Relaxed point defects in BaZnS2 (C2/c)

Each is one defect in a periodic cell, named by the atoms that it adds and removes. Nearby atoms may have rearranged, and its site needn't be the most stable one. Unless it was free, the lattice is the bulk crystal's, which may come from another functional.

Zn in place of one S atom (Ba12S23Zn13, charge +3, atomic moments summing to 0.5 μB), loosely relaxed in r2SCAN+rVV10:
48
Lattice="0 -11.1392 0 1.0824 -5.5696 -10.0008 10.5421 -5.5696 0.6595" pbc="T T T"
S 1.668 -15.18 -9.231
S 5.838 -10.044 -8.96
S 9.2 -15.453 -8.679
Zn 3.944 -11.385 -8.513
Ba 4.115 -7.32 -8.483
Zn 7.412 -16.95 -8.309
Ba 7.278 -12.899 -8.289
Zn 10.672 -11.316 -8.018
S 2.188 -9.946 -8.042
S 5.555 -15.581 -7.873
Ba 10.793 -18.034 -7.733
S 1.207 -6.833 -6.922
S 4.539 -12.474 -6.545
S 8.021 -18.238 -6.44
Ba 2.804 -15.102 -6.119
Zn 2.779 -11.011 -6.025
Zn 6.364 -16.597 -5.905
Ba 6.21 -9.66 -5.751
Zn 9.912 -11.053 -5.676
Ba 9.909 -14.991 -5.553
S 0.933 -12.297 -5.375
S 4.576 -6.838 -5.359
S 8.063 -12.357 -5.201
S 3.513 -9.895 -4.103
S 7.107 -15.485 -3.979
S 10.543 -9.905 -3.763
Ba 1.921 -7.017 -3.839
Zn 1.755 -11.268 -3.476
Ba 5.248 -12.782 -3.439
Zn 5.245 -5.695 -3.441
Zn 8.781 -11.317 -3.212
Ba 8.64 -7.245 -3.239
S 3.44 -4.262 -2.889
S 6.998 -9.952 -2.642
S 10.593 -15.265 -2.277
S 2.318 -12.374 -1.502
S 5.867 -6.863 -1.525
Ba 0.499 -3.955 -1.187
S 9.402 -12.348 -1.125
Zn 0.438 -11.203 -1.057
Zn 0.499 -8.311 -1.131
Ba 4.196 -9.641 -1.042
Zn 4.133 -5.411 -1.001
Ba 7.518 -15.184 -0.777
Zn 7.533 -10.988 -0.647
S 2.324 -6.957 -0.553
S 5.797 -12.508 -0.287
S 9.077 -6.81 0.008

Zn in place of one S atom (Ba12S23Zn13, charge +1, atomic moments summing to 0.4 μB), relaxed in r2SCAN+rVV10:
48
Lattice="0 -11.1392 0 1.0824 -5.5696 -10.0008 10.5421 -5.5696 0.6595" pbc="T T T"
Zn 2.468 -14.799 -9.432
S 5.785 -9.972 -9
S 9.175 -15.372 -8.851
Ba 4.046 -7.267 -8.586
Zn 3.984 -11.432 -8.522
Zn 7.384 -16.812 -8.371
Ba 7.523 -12.686 -8.317
Zn 11.218 -10.974 -8.22
S 2.19 -9.961 -8.128
Ba 10.763 -18.123 -7.981
S 5.462 -15.497 -7.983
S 9.265 -9.795 -7.675
S 1.273 -6.658 -6.996
S 4.693 -12.425 -6.531
S 8.051 -17.877 -6.391
Zn 2.854 -11.029 -6.126
Ba 2.828 -15.097 -5.96
Zn 6.223 -16.482 -5.946
Ba 6.379 -9.551 -5.853
Ba 9.92 -15.027 -5.694
Zn 9.944 -10.936 -5.746
S 1.043 -12.404 -5.601
S 4.537 -6.849 -5.365
S 8.191 -12.404 -5.209
S 3.497 -9.864 -4.202
S 6.921 -15.388 -3.995
Zn 1.713 -11.285 -3.663
S 10.565 -9.877 -3.737
Ba 1.71 -7.189 -3.638
Ba 5.223 -12.767 -3.43
Zn 5.219 -5.76 -3.425
Ba 8.773 -7.136 -3.263
Zn 8.847 -11.361 -3.231
S 7.044 -9.938 -2.775
S 3.335 -4.466 -2.76
S 10.427 -15.451 -2.578
S 2.414 -12.399 -1.721
S 5.964 -6.863 -1.493
S 9.502 -12.374 -1.207
Zn 0.682 -10.884 -1.211
Ba 4.386 -9.664 -1.187
Ba 0.475 -3.897 -1.222
Zn 4.173 -5.524 -0.919
Ba 7.694 -15.128 -0.846
Zn 7.641 -11.046 -0.789
S 5.869 -12.496 -0.297
S 2.328 -7.269 -0.328
S 9.387 -6.744 -0.068

Zn in place of one S atom (Ba12S23Zn13, charge -1, atomic moments summing to 0.4 μB), loosely relaxed in r2SCAN+rVV10:
48
Lattice="0 -11.1392 0 1.0824 -5.5696 -10.0008 10.5421 -5.5696 0.6595" pbc="T T T"
Zn 2.542 -14.892 -9.515
S 5.767 -9.875 -9.059
S 9.238 -15.341 -8.945
Ba 3.923 -7.059 -8.642
Zn 4.013 -11.336 -8.508
Zn 7.475 -16.793 -8.335
Ba 7.564 -12.651 -8.326
Zn 11.266 -10.684 -8.094
S 2.204 -9.883 -8.108
Ba 10.833 -18.225 -8.044
S 5.666 -15.409 -7.858
S 9.072 -9.827 -7.587
S 1.217 -6.688 -6.84
S 4.732 -12.364 -6.533
S 8.157 -17.846 -6.35
Zn 2.856 -11.015 -6.135
Ba 2.853 -15.174 -5.993
Zn 6.305 -16.492 -5.886
Ba 6.346 -9.518 -5.903
Ba 9.954 -15.03 -5.825
S 1.105 -12.477 -5.681
Zn 9.888 -10.975 -5.734
S 4.587 -6.884 -5.407
S 8.151 -12.481 -5.184
S 3.477 -9.884 -4.192
S 6.865 -15.43 -3.882
Zn 1.681 -11.347 -3.712
S 10.496 -9.84 -3.73
Ba 1.624 -7.358 -3.511
Ba 5.205 -12.792 -3.413
Zn 5.184 -5.837 -3.41
Zn 8.795 -11.34 -3.262
Ba 8.76 -7.135 -3.23
S 10.306 -15.574 -2.837
S 6.948 -9.971 -2.822
S 3.266 -4.627 -2.798
S 2.432 -12.554 -1.888
S 5.949 -6.909 -1.454
S 9.455 -12.367 -1.254
Zn 0.822 -10.711 -1.316
Ba 0.503 -3.902 -1.222
Ba 4.268 -9.678 -1.09
Zn 4.136 -5.561 -0.899
Ba 7.822 -15.138 -0.786
Zn 7.591 -11.019 -0.828
S 5.866 -12.479 -0.249
S 2.275 -7.182 -0.233
S 9.553 -6.64 0.043

Zn in place of one S atom (Ba12S23Zn13, charge -3, atomic moments summing to 0.4 μB), relaxed in r2SCAN+rVV10:
48
Lattice="0 -11.1392 0 1.0824 -5.5696 -10.0008 10.5421 -5.5696 0.6595" pbc="T T T"
Zn 2.772 -15.006 -9.3
S 5.705 -9.871 -9.112
S 9.309 -15.429 -8.894
Ba 3.84 -7.026 -8.557
Zn 4.007 -11.36 -8.536
Ba 7.638 -12.749 -8.425
Zn 7.548 -16.881 -8.328
S 2.214 -9.913 -8.087
Zn 11.177 -21.176 -8.031
Ba 10.959 -18.067 -8.028
S 5.825 -15.427 -7.801
S 8.867 -10.008 -7.646
S 1.214 -6.952 -6.662
S 4.68 -12.401 -6.556
S 8.196 -17.998 -6.381
Zn 2.842 -11.008 -6.079
Ba 2.777 -15.145 -6.023
Zn 6.416 -16.55 -5.877
Zn 9.996 -11.07 -5.864
Ba 6.318 -9.611 -5.91
Ba 9.909 -15.066 -5.699
S 1.083 -12.412 -5.557
S 4.648 -6.889 -5.412
S 8.102 -12.485 -5.203
S 3.501 -9.887 -4.14
S 6.993 -15.481 -3.886
S 10.474 -9.858 -3.809
Ba 1.714 -7.268 -3.611
Zn 1.66 -11.28 -3.545
Ba 5.195 -12.849 -3.436
Zn 5.216 -5.795 -3.44
Zn 8.793 -11.352 -3.31
Ba 8.757 -7.14 -3.242
S 3.381 -4.452 -2.908
S 6.955 -9.968 -2.804
S 10.385 -15.467 -2.655
S 2.431 -12.48 -1.755
S 5.842 -6.918 -1.502
S 9.47 -12.368 -1.291
Ba 0.55 -3.904 -1.282
Ba 4.248 -9.698 -1.084
Zn 0.455 -10.828 -0.961
Zn 4.032 -5.537 -0.966
Zn 7.634 -11.018 -0.834
Ba 7.798 -15.16 -0.739
S 2.269 -7.108 -0.369
S 5.879 -12.476 -0.277
S 9.316 -6.945 -0.251
